Relaxed crystal structures

CoFeSe3 (C2/m), relaxed in r2SCAN+rVV10:
{"group": "C2/m", "cell": {"a": 12.71, "b": 3.62, "c": 7.844, "beta": 102}, "sites": [["Co", "4i", 0.1719, 0, 0.3249], ["Fe", "4i", 0.3625, 0, 0.1821], ["Se", "4i", 0.0096, 0, 0.8301], ["Se", "4i", 0.2927, 0, 0.8571], ["Se", "4i", 0.3544, 0, 0.4911]]}

CoFeSe3 (C2/c), relaxed in r2SCAN+rVV10:
{"group": "C2/c", "cell": {"a": 10.057, "b": 10.062, "c": 15.825, "beta": 107.89}, "sites": [["Fe", "4a", 0, 0, 0], ["Fe", "4e", 0, 0.872, 0.25], ["Fe", "8f", 0.1682, 0.63, 0.08], ["Co", "8f", 0.336, 0.0035, 0.1673], ["Co", "8f", 0.0844, 0.2549, 0.167], ["Se", "8f", 0.3204, 0.2402, 0.1645], ["Se", "8f", 0.5959, 0.5164, 0.1633], ["Se", "8f", 0.3528, 0.7674, 0.1755], ["Se", "8f", 0.0753, 0.4899, 0.1753], ["Se", "8f", 0.2485, 0.4913, 0.9919], ["Se", "8f", 0.9871, 0.753, 0.9918]]}

CoFeSe3 (Pca21), relaxed in r2SCAN+rVV10:
{"group": "Pca2_1", "cell": {"a": 5.606, "b": 12.364, "c": 5.728}, "sites": [["Co", "4a", -0.0102, 0.1144, 0.5], ["Fe", "4a", 0.2499, 0.5052, 0.878], ["Se", "4a", 0.3777, 0.0733, 0.381], ["Se", "4a", 0.619, 0.1827, 0.636], ["Se", "4a", 0.0143, 0.3884, 0.628]]}

CoFeSe3 (Pca21), relaxed in r2SCAN+rVV10:
{"group": "Pca2_1", "cell": {"a": 5.691, "b": 46.127, "c": 5.773}, "sites": [["Co", "4a", 0.0002, 0.0323, 0.4932], ["Co", "4a", 0.0001, 0.097, -0.0073], ["Co", "4a", 0.0007, 0.162, 0.4954], ["Co", "4a", 0.9906, 0.2254, 0], ["Se", "4a", 0.3789, 0.017, 0.371], ["Se", "4a", 0.6213, 0.0477, 0.6155], ["Se", "4a", 0.121, 0.0817, 0.6147], ["Se", "4a", 0.8793, 0.1123, 0.3711], ["Se", "4a", 0.3785, 0.1468, 0.3723], ["Se", "4a", 0.6221, 0.1769, 0.6174], ["Se", "4a", 0.1222, 0.2141, 0.6185], ["Se", "4a", 0.8812, 0.2432, 0.3657], ["Se", "4a", 0.4897, 0.2973, 0.377], ["Fe", "4a", 0.2496, 0.3276, 0.1275], ["Fe", "4a", 0.7506, 0.3261, 0.1274], ["Se", "4a", -0.0053, 0.3563, 0.3779], ["Se", "4a", 0.4998, 0.4127, 0.378], ["Fe", "4a", 0.25, 0.4423, 0.128], ["Fe", "4a", 0.75, 0.4422, 0.128], ["Se", "4a", -0.0001, 0.4718, 0.378]]}

CoFeSe3 (P21/m), relaxed in r2SCAN+rVV10:
{"group": "P2_1/m", "cell": {"a": 11.666, "b": 3.518, "c": 28.298, "beta": 93.94}, "sites": [["Co", "2e", 0.1244, 0.25, 0.0006], ["Co", "2e", 0.6244, 0.25, 0.0003], ["Se", "2e", 0.3028, 0.25, 0.0444], ["Se", "2e", 0.5517, 0.75, 0.0449], ["Se", "2e", 0.8027, 0.25, 0.044], ["Se", "2e", 0.0515, 0.75, 0.0449], ["Co", "2e", 0.1687, 0.25, 0.1837], ["Co", "2e", 0.411, 0.75, 0.184], ["Co", "2e", 0.6683, 0.25, 0.1807], ["Co", "2e", 0.9133, 0.75, 0.1833], ["Se", "2e", 0.9895, 0.25, 0.1401], ["Se", "2e", 0.237, 0.75, 0.1386], ["Se", "2e", 0.4865, 0.25, 0.1398], ["Se", "2e", 0.739, 0.75, 0.1366], ["Se", "2e", 0.3433, 0.25, 0.2314], ["Se", "2e", 0.5937, 0.75, 0.2255], ["Se", "2e", 0.841, 0.25, 0.2292], ["Se", "2e", 0.0911, 0.75, 0.2289], ["Se", "2e", 0.2486, 0.75, 0.3404], ["Se", "2e", 0.5799, 0.75, 0.3416], ["Se", "2e", 0.9143, 0.75, 0.3398], ["Fe", "2e", 0.0854, 0.75, 0.3918], ["Fe", "2e", 0.4183, 0.75, 0.3932], ["Fe", "2e", 0.7524, 0.75, 0.3923], ["Fe", "2e", 0.2399, 0.25, 0.3997], ["Fe", "2e", 0.5728, 0.25, 0.401], ["Fe", "2e", 0.907, 0.25, 0.399], ["Se", "2e", 0.0771, 0.25, 0.4514], ["Se", "2e", 0.4094, 0.25, 0.4526], ["Se", "2e", 0.7458, 0.25, 0.4519]]}

CoFeSe3 (C2/m), relaxed in r2SCAN+rVV10:
{"group": "C2/m", "cell": {"a": 93.815, "b": 3.653, "c": 7.613, "beta": 94.47}, "sites": [["Co", "2a", 0, 0, 0], ["Co", "2d", 0, 0.5, 0.5], ["Co", "4i", 0.0398, 0, 0.4462], ["Co", "4i", 0.5398, 0, 0.946], ["Co", "4i", 0.0796, 0, 0.8944], ["Co", "4i", 0.5795, 0, 0.3925], ["Co", "4i", 0.1179, 0, 0.3445], ["Co", "4i", 0.6187, 0, 0.8356], ["Fe", "4i", 0.6598, 0, 0.3158], ["Fe", "4i", 0.152, 0, 0.6012], ["Fe", "4i", 0.159, 0, 0.0571], ["Fe", "4i", 0.7196, 0, 0.3547], ["Fe", "4i", 0.7197, 0, 0.8534], ["Fe", "4i", 0.2183, 0, 0.6218], ["Fe", "4i", 0.218, 0, 0.1218], ["Se", "4i", 0.5067, 0, 0.201], ["Se", "4i", 0.0167, 0, 0.5617], ["Se", "4i", 0.5465, 0, 0.6473], ["Se", "4i", 0.5331, 0, 0.2448], ["Se", "4i", 0.0566, 0, 1.0078], ["Se", "4i", 0.0231, 0, 0.8844], ["Se", "4i", 0.5864, 0, 0.0949], ["Se", "4i", 0.5729, 0, 0.6924], ["Se", "4i", 0.0958, 0, 0.4552], ["Se", "4i", 0.0628, 0, 0.3305], ["Se", "4i", 0.6132, 0, 0.1403], ["Se", "4i", 0.1026, 0, 0.7839], ["Se", "4i", 0.625, 0, 0.5405], ["Se", "4i", 0.1378, 0, 0.8556], ["Se", "4i", 0.1427, 0, 0.293], ["Se", "4i", 0.6694, 0, 0.6117], ["Se", "4i", 0.6754, 0, 0.0857], ["Se", "4i", 0.2022, 0, 0.3653], ["Se", "4i", 0.2022, 0, 0.8611], ["Se", "4i", 0.7357, 0, 0.6123], ["Se", "4i", 0.7355, 0, 0.113]]}

CoFeSe3 (R3c), relaxed in r2SCAN+rVV10:
{"group": "R3c", "cell": {"a": 6.11, "c": 15.486}, "sites": [["Fe", "6a", 0, 0, 0.353], ["Co", "6a", 0, 0, 0.1625], ["Se", "18b", 0.3108, 0.9968, 0.259]]}

CoFeSe3 (Pmn21), relaxed in r2SCAN+rVV10:
{"group": "Pmn2_1", "cell": {"a": 3.662, "b": 5.54, "c": 11.239}, "sites": [["Fe", "2a", 0, -0.0161, 0], ["Co", "2a", 0, 0.957, 0.6808], ["Se", "2a", 0, 0.7349, 0.5088], ["Se", "2a", 0, 0.7759, 0.1777], ["Se", "2a", 0, 0.7223, 0.8435]]}

CoFeSe3 (Pmn21), relaxed in r2SCAN+rVV10:
{"group": "Pmn2_1", "cell": {"a": 3.712, "b": 10.131, "c": 4.918}, "sites": [["Co", "2a", 0, 0.1414, 0], ["Fe", "2a", 0, 0.5768, 0.9679], ["Se", "2a", 0, 0.7849, 0.2087], ["Se", "2a", 0, 0.9276, 0.8013], ["Se", "2a", 0, 0.3683, 0.1861]]}
